Relaxed crystal structures

Ni5Al2O8 (Immm), relaxed in r2SCAN+U:
{"group": "Immm", "cell": {"a": 5.735, "b": 5.857, "c": 8.299}, "sites": [["Al", "2a", 0, 0, 0], ["Al", "2b", 0, 0.5, 0.5], ["Ni", "2d", 0.5, 0, 0.5], ["Ni", "8k", 0.25, 0.25, 0.25], ["O", "8n", 0.243, 0.2218, 0], ["O", "4i", 0, 0, 0.2257], ["O", "4j", 0.5, 0, 0.235]]}

Ni6Al2O9 (P-31m), relaxed in r2SCAN+U:
{"group": "P-31m", "cell": {"a": 5.03, "c": 7.14}, "sites": [["Al", "2c", "1/3", "2/3", 0], ["Ni", "6k", 0.6772, 0, 0.3275], ["O", "6k", 0.3697, 0, 0.1536], ["O", "1b", 0, 0, 0.5], ["O", "2d", "1/3", "2/3", 0.5]]}

Ni5Al2O8 (C2/m), relaxed in r2SCAN+U:
{"group": "C2/m", "cell": {"a": 10.159, "b": 5.762, "c": 5.067, "beta": 109.72}, "sites": [["Ni", "2b", 0, 0.5, 0], ["Ni", "4e", 0.25, 0.25, 0], ["Ni", "4h", 0, 0.243, 0.5], ["Al", "4i", 0.2436, 0, 0.487], ["O", "4i", 0.863, 0, 0.2777], ["O", "8j", 0.1395, 0.263, 0.28], ["O", "4i", 0.3678, 0, 0.2606]]}

Ni7Al2O10 (P-1), relaxed in r2SCAN+U:
{"group": "P-1", "cell": {"a": 5.079, "b": 5.023, "c": 7.731, "alpha": 102.44, "beta": 110.17, "gamma": 98.54}, "sites": [["Al", "2i", 0.5981, 0.2904, 0.0973], ["Ni", "2i", 0.1899, 0.6028, 0.1926], ["Ni", "2i", 0.8059, 0.9006, 0.2971], ["Ni", "2i", 0.3855, 0.1956, 0.388], ["Ni", "1g", 0, 0.5, 0.5], ["O", "2i", 0.7624, 0.6131, 0.0465], ["O", "2i", 0.425, 0.9592, 0.138], ["O", "2i", 0.978, 0.2661, 0.2508], ["O", "2i", 0.5888, 0.5323, 0.333], ["O", "2i", 0.208, 0.8552, 0.4495]]}

Ni7Al2O10 (Pmma), relaxed in r2SCAN+U:
{"group": "Pmma", "cell": {"a": 5.819, "b": 2.957, "c": 20.406}, "sites": [["Al", "2e", 0.25, 0, 0.0502], ["Al", "2f", 0.25, 0.5, 0.9119], ["Ni", "4i", 0.0076, 0, 0.1911], ["Ni", "2f", 0.25, 0.5, 0.2946], ["Ni", "2f", 0.25, 0.5, 0.7064], ["Ni", "4i", -0.0003, 0, 0.397], ["Ni", "2f", 0.25, 0.5, 0.5001], ["O", "2f", 0.25, 0.5, 0.0035], ["O", "4i", 0.9739, 0, 0.0904], ["O", "2f", 0.25, 0.5, 0.1956], ["O", "2f", 0.25, 0.5, 0.8174], ["O", "4i", 0.9958, 0, 0.294], ["O", "2f", 0.25, 0.5, 0.3972], ["O", "2f", 0.25, 0.5, 0.6032], ["O", "2c", 0, 0, 0.5]]}

Ni7Al2O10 (Pmma), relaxed in r2SCAN+U:
{"group": "Pmma", "cell": {"a": 5.893, "b": 5.821, "c": 20.41}, "sites": [["Al", "2e", 0.25, 0, 0.0503], ["Al", "2b", 0, 0.5, 0], ["Al", "4k", 0.25, 0.249, 0.9076], ["Ni", "4i", 0.01, 0, 0.1918], ["Ni", "4j", 0.0134, 0.5, 0.1886], ["Ni", "4k", 0.25, 0.2506, 0.2947], ["Ni", "4k", 0.25, 0.2508, 0.7067], ["Ni", "4i", -0.0004, 0, 0.3969], ["Ni", "4j", -0.0004, 0.5, 0.3967], ["Ni", "4k", 0.25, 0.2501, 0.5001], ["O", "4k", 0.25, 0.2668, 0.0019], ["O", "4i", 0.9742, 0, 0.0893], ["O", "4j", 0.9591, 0.5, 0.088], ["O", "4k", 0.25, 0.2488, 0.1959], ["O", "4k", 0.25, 0.2486, 0.8158], ["O", "4i", 0.9959, 0, 0.2941], ["O", "4j", 0.9963, 0.5, 0.2931], ["O", "4k", 0.25, 0.2502, 0.3972], ["O", "4k", 0.25, 0.2503, 0.6033], ["O", "2c", 0, 0, 0.5], ["O", "2d", 0, 0.5, 0.5]]}
